Relaxed structures: Fd-3m MgAl2O4(100) on I-42m Cu2CdGeSe4(001)

1 cell of MgAl2O4(100) on 1 of Cu2CdGeSe4(001), with [01-1] along [100]; the film is strained by +0.9% and +0.9% in the plane and −1.0% along its normal. The learned potential PET-MAD placed the film on the substrate, for up to three pairs of terminations. DFT then relaxed up to 6 Å on each side of the interface, with the rest of the substrate held and the rest of the film rigid, and the same atoms of each slab alone.

The interface (18 Al, 4 Cd, 8 Cu, 4 Ge, 9 Mg, 36 O and 16 Se atoms), relaxed in r2SCAN+rVV10:
95
Lattice="5.754 0 0 0 5.754 0 0 0 53.76" pbc="T T F"
Cu 2.879 0.012 7.2
Se 4.601 1.435 7.255
Se 1.166 4.33 7.253
Cd 2.874 2.876 8.708
Ge 5.753 5.752 8.781
Se 1.338 1.329 10.269
Se 4.413 4.424 10.269
Cu 2.877 0 11.519
Cu 0 2.877 11.519
Se 4.204 1.55 12.782
Se 1.55 4.204 12.782
Cd 0 0 14.278
Ge 2.877 2.877 14.278
Se 1.55 1.55 15.774
Se 4.204 4.204 15.774
Cu 2.877 0 17.037
Cu 0 2.877 17.037
Se 4.427 1.327 18.301
Se 1.327 4.427 18.301
Ge 0 0 19.797
Cd 2.877 2.877 19.797
Se 1.327 1.327 21.292
Se 4.427 4.427 21.292
Cu 2.809 5.667 22.543
Cu 0.096 2.95 22.552
Se 4.207 1.55 23.657
Se 1.44 4.326 23.95
Ge 2.89 2.879 25.103
Cd 5.261 0.344 25.704
Se 1.674 1.462 26.614
Se 4.281 3.91 26.727
Cu 0.774 3.571 27.149
O 4.525 0.891 27.822
Al 3.113 5.719 28.152
O 1.643 4.759 28.338
Mg 0.057 1.345 29.12
O 3.248 5.612 30.017
Al 1.694 4.287 30.115
O 0.225 3.008 30.238
O 3.155 3.135 30.168
Al 4.54 4.275 30.392
O 0.209 5.572 30.354
Mg 3.174 1.48 31.155
O 1.545 4.297 32.08
Al 0.307 2.844 32.211
O 4.776 4.283 32.197
Al 0.297 5.74 32.216
O 1.576 1.418 32.293
O 4.768 1.424 32.309
Mg 3.127 4.288 33.215
O 0.295 0.143 34.114
O 0.303 2.689 34.115
Al 1.738 1.416 34.209
Al 4.615 1.416 34.209
O 3.172 0.143 34.304
O 3.18 2.689 34.304
Mg 0.299 4.293 35.206
O 1.903 1.419 36.11
O 4.448 1.411 36.109
Al 3.176 2.854 36.204
Al 3.175 5.732 36.204
O 1.903 4.296 36.298
O 4.448 4.29 36.298
Mg 0.298 1.416 37.202
O 3.172 3.02 38.103
O 3.18 5.566 38.105
Al 1.738 4.293 38.198
Al 4.614 4.293 38.199
O 0.295 3.021 38.294
O 0.303 5.566 38.294
Mg 3.176 1.416 39.195
O 1.571 4.288 40.099
O 4.78 4.296 40.099
Al 0.298 2.855 40.194
Al 0.299 5.732 40.193
O 1.571 1.413 40.288
O 4.779 1.419 40.287
Mg 3.173 4.232 41.182
O 0.29 0.138 42.083
O 0.297 2.694 42.108
O 3.256 0.124 42.201
Al 1.743 1.399 42.172
Al 4.638 1.437 42.199
O 3.185 2.655 42.327
Mg 0.149 4.305 43.201
O 1.92 1.275 44.004
Al 3.233 5.654 44.003
O 1.845 4.395 44.22
O 4.455 1.355 44.262
Al 3.088 2.765 44.32
O 4.299 4.208 44.352
Mg 0.557 1.324 45.435
O 2.014 2.684 46.049
Al 1.401 4.261 45.954
O 0.665 5.591 46.581

The strained slab of Fd-3m MgAl2O4(100) alone (18 Al, 9 Mg and 36 O atoms), relaxed in r2SCAN+rVV10:
63
Lattice="5.754 0 0 0 5.754 0 0 0 32" pbc="T T F"
O 4.471 1.022 6.612
Al 3.147 0.277 7.23
O 1.572 5.415 7.157
Mg 0.207 1.139 7.747
O 3.095 3.169 8.843
Al 1.646 4.372 8.877
O 0.237 3.003 8.952
O 3.278 5.618 8.976
Al 4.539 4.232 9.199
O 0.158 5.545 9.196
Mg 3.19 1.561 9.987
O 1.538 4.279 10.874
Al 0.322 2.825 10.996
O 4.762 4.212 11
Al 0.284 5.721 11.027
O 1.579 1.41 11.091
O 4.775 1.417 11.118
Mg 3.116 4.29 12.019
O 0.297 0.137 12.916
O 0.305 2.683 12.917
Al 1.74 1.41 13.011
Al 4.617 1.41 13.01
O 3.174 0.138 13.106
O 3.182 2.683 13.106
Mg 0.301 4.287 14.007
O 1.905 1.413 14.911
O 4.45 1.405 14.911
Al 3.178 2.849 15.005
Al 3.177 5.726 15.006
O 1.905 4.29 15.1
O 4.45 4.284 15.1
Mg 0.3 1.41 16.004
O 3.174 3.014 16.905
O 3.182 5.56 16.906
Al 1.74 4.287 17
Al 4.617 4.287 17
O 0.297 3.014 17.095
O 0.305 5.56 17.095
Mg 3.178 1.41 17.997
O 1.573 4.282 18.9
O 4.782 4.29 18.901
Al 0.3 2.849 18.995
Al 0.301 5.726 18.995
O 1.573 1.407 19.089
O 4.782 1.413 19.089
Mg 3.175 4.226 19.983
O 0.292 0.132 20.885
O 0.299 2.688 20.909
O 3.258 0.118 21.003
Al 1.745 1.393 20.974
Al 4.64 1.431 21.001
O 3.187 2.649 21.129
Mg 0.151 4.299 22.003
O 1.922 1.269 22.805
Al 3.235 5.648 22.804
O 1.847 4.389 23.022
O 4.458 1.349 23.063
Al 3.09 2.759 23.121
O 4.301 4.202 23.154
Mg 0.559 1.318 24.236
Al 1.403 4.255 24.756
O 2.016 2.678 24.851
O 0.667 5.585 25.383
